Computed properties of Ra2YBiO6 (C2/m)

Ra2YBiO6 was built from Ra2LaBiO6 (C2/m; itself a constructed crystal) by replacing La by Y.

PBEsol: plane-wave DFT (our DFT code), gave the structure
HSE06: hybrid DFT (our DFT code), at the PBEsol geometry
r2SCANh+SOC: hybrid DFT (our DFT code), at the PBEsol geometry
PET-MAD-S 1.6: machine-learned potential, relaxed for itself

Computing times, on virtual CPUs of a shared AMD EPYC server
Method | k-points | One run
PBEsol (our DFT code) | 5×5×5 | 62 s on 1 CPU
r2SCAN (our DFT code) | 5×5×5 | 46 s on 1 CPU
v2-sregTM (VASP) | 5×5×5 | not given
HSE06 (our DFT code) | 3×3×3 | 75 s on 1 CPU
r2SCANh+SOC (our DFT code) | 3×3×3 | 3.9 min on 4 CPUs
HSE06+BSE (VASP) | 5×5×5 | not given
PET-MAD-S 1.6 | n/a | under 1 s on 1 CPU
One run is the wall time to compute the 10-atom cell from scratch, at fixed geometry with those k-points, plus any analysis of its bands, orbitals and charges, which differs between methods. The time of a method with +BSE in its name includes its semilocal bands and screening, but not the run whose gap it borrows.

r2SCANh is a global hybrid on r2SCAN.

The crystal is monoclinic (C2/m). Its primitive cell in POSCAR format:
Ra2YBiO6
1.0
5.2895 -3.0535 0.0105
5.2895 3.0535 0.0105
-3.5402 0 4.9817
O Y Bi Ra
6 1 1 2
Direct
0.2563 0.2563 0.2404
0.7437 0.7437 0.7596
0.7518 0.2641 0.2643
0.2482 0.7359 0.7357
0.7359 0.2482 0.7357
0.2641 0.7518 0.2643
0 0 0
0.5 0.5 0.5
0.25 0.25 0.75
0.75 0.75 0.25

Y has 6 O at 2.21 to 2.22 Å; Bi has 6 O at 2.11 Å.

At 0 K, PBEsol finds a vibration that is very soft or unstable. r2SCAN in our DFT code relaxes the crystal into a higher symmetry, or very nearly so.

Property | Method and value
Band gap (eV) | PBEsol gives 2.08, HSE06 gives 3.65, r2SCANh+SOC gives 3.49
Formation energy (eV/atom) | PBEsol gives −2.456
Volume per atom (Å³) | PBEsol gives 16.12, PET-MAD-S 1.6 gives 16.60
Mean static permittivity | PBEsol gives 27.6
Mean electronic permittivity | PBEsol gives 4.92
Highest TO phonon at Γ (cm⁻¹) | PBEsol gives 678, PET-MAD-S 1.6 gives 634

In PBEsol the gap is direct; the valence edge is mainly O p; the conduction edge is mainly O p and Bi s. Excitons were added by the Bethe-Salpeter equation (HSE06+BSE, in VASP), on r2SCAN bands moved rigidly to the gap of HSE06. In tests, such excitons' binding energies lay 10 to 90% above those of published calculations. The ions are held still. In a polar crystal their screening weakens the real binding, at times severalfold if it is well under 1 eV. The equation's k-mesh and limited bands can put its refractive index 5% off, or 10% near the absorption edge. HSE06's gap is often 1 to 3 eV too narrow in a wide-gap crystal, and about 1 eV in a thin film, which puts the excitons too low by as much, and an index up to 15% too high. In HSE06+BSE, the lowest direct exciton's binding energy is 0.71 eV and the mean refractive index at 589 nm is 2.21. The binding energy counts from the smallest direct gap, and that exciton is dark or weak.